Relaxed point defects in Y2CuGe3 (Fmmm)

Each is one defect in a periodic cell, named by the atoms that it adds and removes. Nearby atoms may have rearranged, and its site needn't be the most stable one. Unless it was free, the lattice is the bulk crystal's, which may come from another functional.

Bi in place of one Y atom (BiCu10Ge30Y19), relaxed in r2SCAN:
60
Lattice="-8.1526 4.1081 7.1097 -4.0763 -8.2162 -7.1097 8.1526 -24.6486 -14.2194" pbc="T T T"
Cu 0.008 -28.755 -16.584
Ge 4.172 -26.631 -15.459
Ge 0.084 -26.782 -15.426
Y 2.023 -24.658 -14.293
Y -1.98 -24.671 -14.174
Y 6.163 -24.688 -14.218
Ge -4.201 -26.663 -13.035
Ge 4.034 -22.7 -13.014
Ge -0.087 -22.526 -12.993
Cu 0.043 -20.548 -11.853
Cu -4.085 -24.661 -11.84
Ge 0.404 -24.626 -11.825
Ge 4.121 -20.55 -11.785
Y -2.031 -22.609 -10.671
Y -2.038 -18.481 -10.662
Y 2.044 -18.515 -10.657
Y 2.074 -22.542 -10.627
Y -2.003 -14.442 -10.635
Ge -0.037 -20.551 -9.549
Cu -4.119 -20.536 -9.479
Ge -4.274 -16.427 -9.533
Cu -0.035 -16.449 -9.478
Ge 4.01 -16.437 -9.543
Ge -3.948 -18.559 -8.333
Ge 0.056 -18.419 -8.331
Ge 0.077 -14.486 -8.315
Ge -3.899 -14.337 -8.286
Ge 4.161 -14.301 -8.32
Y -6.051 -16.453 -7.077
Y -2.069 -16.459 -7.098
Y -1.976 -12.323 -7.098
Y 1.979 -12.328 -7.114
Ge -8.228 -14.473 -5.899
Ge -0.068 -14.46 -5.888
Ge -4.139 -14.301 -5.888
Ge -4.183 -10.357 -5.9
Ge -0.07 -10.184 -5.88
Ge -8.089 -12.35 -4.675
Cu -4.051 -12.323 -4.745
Ge 0.052 -12.326 -4.671
Ge -3.918 -8.226 -4.682
Cu 0.12 -8.219 -4.717
Y -2.056 -14.319 -3.59
Y -6.115 -10.27 -3.564
Y -2.042 -10.32 -3.555
Y -6.139 -6.233 -3.58
Bi -2.034 -5.385 -3.536
Ge -8.184 -8.237 -2.426
Cu -4.199 -8.237 -2.378
Ge -4.47 -4.084 -2.391
Cu 0.029 -4.121 -2.373
Ge -3.974 -6.254 -1.232
Ge -8.089 -6.086 -1.206
Ge 0.069 -2.143 -1.213
Y -2.092 -4.139 -0.054
Y -10.245 -4.123 -0.025
Y -6.084 -4.122 0.072
Ge -8.271 -2.133 1.237
Ge -4.135 -1.997 1.203
Cu -4.053 -0.025 2.371

Bi in place of one Cu atom (BiCu9Ge30Y20), relaxed in r2SCAN:
60
Lattice="-8.1526 4.1081 7.1097 -4.0763 -8.2162 -7.1097 8.1526 -24.6486 -14.2194" pbc="T T T"
Y 2.069 -26.73 -17.777
Cu 0.104 -28.817 -16.586
Ge -0.074 -26.861 -15.441
Ge 4.008 -26.534 -15.447
Y 6.152 -24.633 -14.297
Y -2.023 -24.727 -14.203
Y 1.984 -24.675 -14.183
Ge -4.05 -26.56 -13.052
Ge 4.142 -22.684 -13.004
Ge 0.107 -22.494 -12.922
Cu -4.149 -24.618 -11.863
Ge -0.021 -24.642 -11.763
Cu -0.063 -20.518 -11.814
Ge 4.057 -20.548 -11.769
Y 2.063 -22.622 -10.652
Y -2.011 -22.541 -10.681
Y -2.024 -18.498 -10.679
Y 2.065 -18.494 -10.643
Ge 4.199 -16.568 -9.59
Ge -3.885 -16.426 -9.559
Cu -4.014 -20.473 -9.498
Ge 0.071 -20.541 -9.523
Cu 0.121 -16.398 -9.485
Ge -0.074 -18.372 -8.363
Ge -4.201 -18.523 -8.333
Ge -0.099 -14.453 -8.33
Ge -4.247 -14.335 -8.331
Ge 3.913 -14.664 -8.174
Y -2.089 -16.428 -7.105
Y -1.983 -12.346 -7.139
Y -6.027 -16.446 -6.985
Y 2.002 -12.325 -7.044
Ge -4.016 -10.446 -5.965
Ge 0.1 -14.446 -5.914
Ge -3.964 -14.32 -5.907
Ge 0.082 -10.173 -5.89
Ge -8.001 -14.441 -5.82
Ge -4.154 -8.242 -4.978
Cu -4.145 -12.367 -4.759
Ge -8.218 -12.304 -4.652
Ge -0.048 -12.32 -4.685
Cu -0.145 -8.209 -4.718
Y -6.071 -10.307 -3.555
Y -2.041 -10.321 -3.609
Y -6.078 -6.126 -3.564
Y -2.045 -6.099 -3.618
Ge -3.915 -3.971 -2.477
Ge -8.087 -8.22 -2.431
Cu 0.078 -4.163 -2.368
Bi -3.953 -8.178 -2.252
Ge -0.059 -2.18 -1.268
Ge -8.243 -6.11 -1.203
Ge -4.346 -5.837 -1.046
Y -10.259 -4.127 -0.025
Y -2.099 -4.07 0.014
Y -6.122 -3.986 0.071
Ge -8.147 -2.125 1.221
Ge -4.019 -1.962 1.211
Cu -4.036 -0.001 2.383
Y -6.112 -2.018 3.547

Bi in place of one Ge atom (BiCu10Ge29Y20), relaxed in r2SCAN:
60
Lattice="-8.1526 4.1081 7.1097 -4.0763 -8.2162 -7.1097 8.1526 -24.6486 -14.2194" pbc="T T T"
Y 2.038 -26.703 -17.766
Cu 0.001 -28.763 -16.601
Ge 0.005 -26.81 -15.428
Ge 4.072 -26.595 -15.428
Y 6.162 -24.65 -14.295
Y 1.988 -24.662 -14.213
Y -1.974 -24.632 -14.228
Ge -4.091 -26.391 -13.083
Ge 4.079 -22.696 -13.003
Ge 0.001 -22.506 -12.987
Ge 0.013 -24.649 -11.803
Cu -4.076 -24.549 -11.797
Ge 4.067 -20.556 -11.794
Cu 0 -20.54 -11.843
Y -2.035 -22.589 -10.664
Y 2.046 -22.61 -10.668
Y -2.046 -18.471 -10.668
Y 2.035 -18.492 -10.664
Cu -4.077 -20.534 -9.491
Ge 0 -20.54 -9.549
Ge 4.08 -16.459 -9.516
Ge -4.11 -16.43 -9.546
Cu -0.013 -16.42 -9.506
Ge 0.006 -18.385 -8.362
Ge -4.071 -18.57 -8.323
Ge -0.006 -14.465 -8.333
Ge -4.07 -14.292 -8.333
Ge 4.08 -14.337 -8.296
Y -6.056 -16.444 -7.094
Y -2.111 -16.41 -7.132
Y -1.966 -12.346 -7.132
Y 1.979 -12.313 -7.094
Ge -4.061 -10.581 -5.974
Ge -8.154 -14.467 -5.877
Ge 0.003 -14.427 -5.909
Ge -4.079 -14.33 -5.909
Ge -0.003 -10.169 -5.893
Cu -4.077 -12.424 -4.688
Ge -8.166 -12.324 -4.693
Ge 0.009 -12.309 -4.684
Bi -4.076 -8.216 -4.688
Cu -0.027 -8.212 -4.731
Y -6.13 -10.358 -3.526
Y -2.019 -10.353 -3.522
Y -6.133 -6.08 -3.522
Y -2.022 -6.075 -3.526
Ge -8.118 -8.218 -2.437
Ge -4.08 -4.082 -2.406
Cu 0.013 -4.12 -2.396
Cu -4.076 -8.216 -2.188
Ge -0.006 -2.156 -1.252
Ge -4.08 -6.204 -1.186
Ge -8.158 -6.078 -1.213
Y -10.238 -4.106 -0.075
Y -6.065 -4.095 0.007
Y -2.102 -4.125 -0.009
Ge -8.17 -2.147 1.216
Ge -4.059 -1.961 1.216
Cu -4.049 -0.004 2.379
Y -6.114 -2.054 3.546

Fe in place of one Y atom (Cu10FeGe30Y19, net moment 2.8 μB), relaxed in r2SCAN:
60
Lattice="-8.1526 4.1081 7.1097 -4.0763 -8.2162 -7.1097 8.1526 -24.6486 -14.2194" pbc="T T T"
Cu 0.117 -28.797 -16.614
Ge -0.023 -26.818 -15.459
Ge 4.067 -26.636 -15.436
Fe -2.081 -27.502 -14.219
Y 1.973 -24.67 -14.219
Y 6.198 -24.692 -14.219
Y -1.968 -24.585 -14.219
Ge -4.055 -26.646 -12.98
Ge 4.096 -22.714 -13.004
Ge 0.014 -22.519 -13.001
Cu -4.087 -24.668 -11.84
Ge 0.015 -24.663 -11.784
Cu 0.014 -20.562 -11.836
Ge 4.046 -20.567 -11.8
Y -2.04 -22.639 -10.658
Y 2.043 -22.632 -10.669
Y -2.029 -18.52 -10.665
Y 2.038 -18.488 -10.683
Y 6.101 -18.499 -10.666
Cu -4.087 -20.566 -9.498
Ge -0.017 -20.58 -9.541
Ge -4.107 -16.458 -9.53
Cu -0.011 -16.452 -9.489
Ge 4.091 -16.447 -9.545
Ge -4.057 -18.606 -8.325
Ge 0.021 -18.43 -8.349
Ge -0.01 -14.489 -8.33
Ge -4.072 -14.307 -8.326
Ge 4.091 -14.302 -8.328
Y -2.1 -16.46 -7.11
Y -6.054 -16.447 -7.11
Y -1.98 -12.353 -7.11
Y 1.98 -12.332 -7.11
Ge -8.165 -14.487 -5.892
Ge -0.01 -14.489 -5.89
Ge -4.072 -14.307 -5.894
Ge -4.025 -10.365 -5.903
Ge -0.138 -10.193 -5.902
Ge -8.167 -12.341 -4.683
Cu -4.111 -12.33 -4.746
Ge 0.047 -12.341 -4.695
Ge -4.094 -8.256 -4.678
Cu 0.117 -8.256 -4.715
Y -6.116 -10.315 -3.561
Y -2.033 -10.308 -3.55
Y -6.105 -6.195 -3.554
Y 2.025 -6.175 -3.554
Y -2.038 -6.164 -3.537
Ge -8.105 -8.233 -2.415
Cu -4.062 -8.238 -2.383
Ge -4.091 -4.125 -2.427
Cu -0.035 -4.114 -2.364
Ge -4.089 -6.271 -1.218
Ge -8.291 -6.084 -1.208
Ge 0.051 -2.148 -1.207
Y -6.075 -4.152 0
Y -2.103 -4.125 0
Ge -8.176 -2.169 1.239
Ge -4.086 -1.987 1.216
Cu -4.087 -0.025 2.388

Fe in place of one Cu atom (Cu9FeGe30Y20, net moment 2.7 μB), relaxed in r2SCAN:
60
Lattice="-8.1526 4.1081 7.1097 -4.0763 -8.2162 -7.1097 8.1526 -24.6486 -14.2194" pbc="T T T"
Y 2.038 -26.703 -17.771
Cu -0.016 -28.765 -16.605
Ge 0.003 -26.801 -15.439
Ge 4.074 -26.604 -15.439
Y -1.977 -24.657 -14.218
Y 1.978 -24.654 -14.212
Y 6.175 -24.645 -14.234
Ge -4.067 -26.617 -13.019
Ge 4.098 -22.693 -13.004
Ge 0.006 -22.522 -12.998
Cu 0 -20.54 -11.855
Cu -4.082 -24.661 -11.833
Ge -0.018 -24.655 -11.786
Ge 4.079 -20.544 -11.799
Y -2.04 -22.591 -10.661
Y 2.034 -22.598 -10.665
Y -2.034 -18.483 -10.665
Y 2.04 -18.49 -10.661
Cu -4.061 -20.532 -9.495
Ge 0 -20.54 -9.547
Ge -4.029 -16.431 -9.534
Cu 0 -16.422 -9.486
Ge 4.073 -16.442 -9.525
Ge -4.099 -18.573 -8.324
Ge -0.003 -18.393 -8.334
Ge 0.013 -14.463 -8.317
Ge -4.089 -14.294 -8.317
Ge 4.072 -14.277 -8.331
Y -6.07 -16.431 -7.124
Y -2.088 -16.432 -7.11
Y -1.988 -12.325 -7.11
Y 1.994 -12.326 -7.124
Ge -8.159 -14.451 -5.888
Ge -0.005 -14.475 -5.884
Ge -4.072 -14.281 -5.884
Ge -4.086 -10.355 -5.91
Ge -0.022 -10.172 -5.894
Ge -8.135 -12.317 -4.676
Cu -4.07 -12.312 -4.724
Ge -0.002 -12.321 -4.689
Ge -4.076 -8.216 -4.676
Cu 0.007 -8.213 -4.726
Y -6.1 -10.251 -3.547
Y -2.056 -10.252 -3.544
Y -6.096 -6.181 -3.544
Y -2.053 -6.182 -3.547
Ge -8.2 -8.217 -2.424
Fe -4.076 -8.216 -2.385
Ge -4.073 -4.099 -2.415
Cu 0 -4.118 -2.376
Ge -4.072 -6.263 -1.221
Ge -8.129 -6.076 -1.214
Ge 0.003 -2.148 -1.224
Y -10.251 -4.112 -0.014
Y -6.054 -4.102 0.008
Y -2.099 -4.099 0.001
Ge -8.152 -2.147 1.212
Ge -4.076 -1.961 1.212
Cu -4.083 -0.003 2.383
Y -6.114 -2.054 3.553

Fe in place of one Ge atom (Cu10FeGe29Y20, net moment 2.9 μB), relaxed in r2SCAN:
60
Lattice="-8.1526 4.1081 7.1097 -4.0763 -8.2162 -7.1097 8.1526 -24.6486 -14.2194" pbc="T T T"
Cu -0.077 -28.771 -16.594
Ge 4.084 -26.617 -15.463
Ge 0.035 -26.807 -15.441
Y -1.975 -24.647 -14.221
Y 1.982 -24.645 -14.225
Y 6.168 -24.647 -14.218
Ge -4.08 -26.611 -12.987
Ge 4.073 -22.676 -13.001
Ge 0.006 -22.483 -13.001
Cu -4.083 -24.623 -11.833
Ge -0.02 -24.638 -11.8
Cu -0.001 -20.506 -11.833
Ge 4.107 -20.534 -11.781
Y -6.094 -22.595 -10.662
Y -2.047 -22.591 -10.666
Y 2.04 -22.592 -10.667
Y -2.016 -18.497 -10.671
Y 2.026 -18.493 -10.668
Cu -4.077 -20.523 -9.478
Ge -0.002 -20.549 -9.53
Ge -4.019 -16.429 -9.543
Cu 0.005 -16.427 -9.463
Ge 4.057 -16.447 -9.527
Ge -4.078 -18.558 -8.326
Ge 0.01 -18.401 -8.313
Ge -0.01 -14.451 -8.326
Ge -4.146 -14.296 -8.324
Ge 4.077 -14.284 -8.344
Y -6.078 -16.42 -7.122
Y -2.09 -16.424 -7.103
Y -1.984 -12.325 -7.112
Y 2.009 -12.311 -7.125
Ge -8.146 -14.457 -5.981
Ge 0.028 -14.448 -5.9
Ge -4.066 -14.29 -5.886
Ge -4.103 -10.366 -5.909
Ge -0.005 -10.181 -5.889
Ge -8.149 -12.349 -4.656
Cu -4.058 -12.322 -4.724
Ge -0.012 -12.314 -4.672
Ge -4.071 -8.24 -4.673
Cu -0.027 -8.215 -4.731
Y -6.121 -10.272 -3.553
Y -2.048 -10.272 -3.551
Y 2.034 -6.166 -3.556
Y -6.088 -6.188 -3.545
Y -2.068 -6.185 -3.545
Ge -8.193 -8.216 -2.446
Cu -4.082 -8.185 -2.36
Ge -4.077 -4.17 -2.397
Cu 0.059 -4.123 -2.39
Fe -4.069 -6.184 -1.2
Ge -8.098 -6.087 -1.215
Ge -0.007 -2.159 -1.23
Y -10.254 -4.123 0.001
Y -6.036 -4.12 0.006
Y -2.123 -4.114 0.006
Ge -8.156 -2.138 1.215
Ge -4.091 -1.987 1.206
Cu -4.06 -0.012 2.36
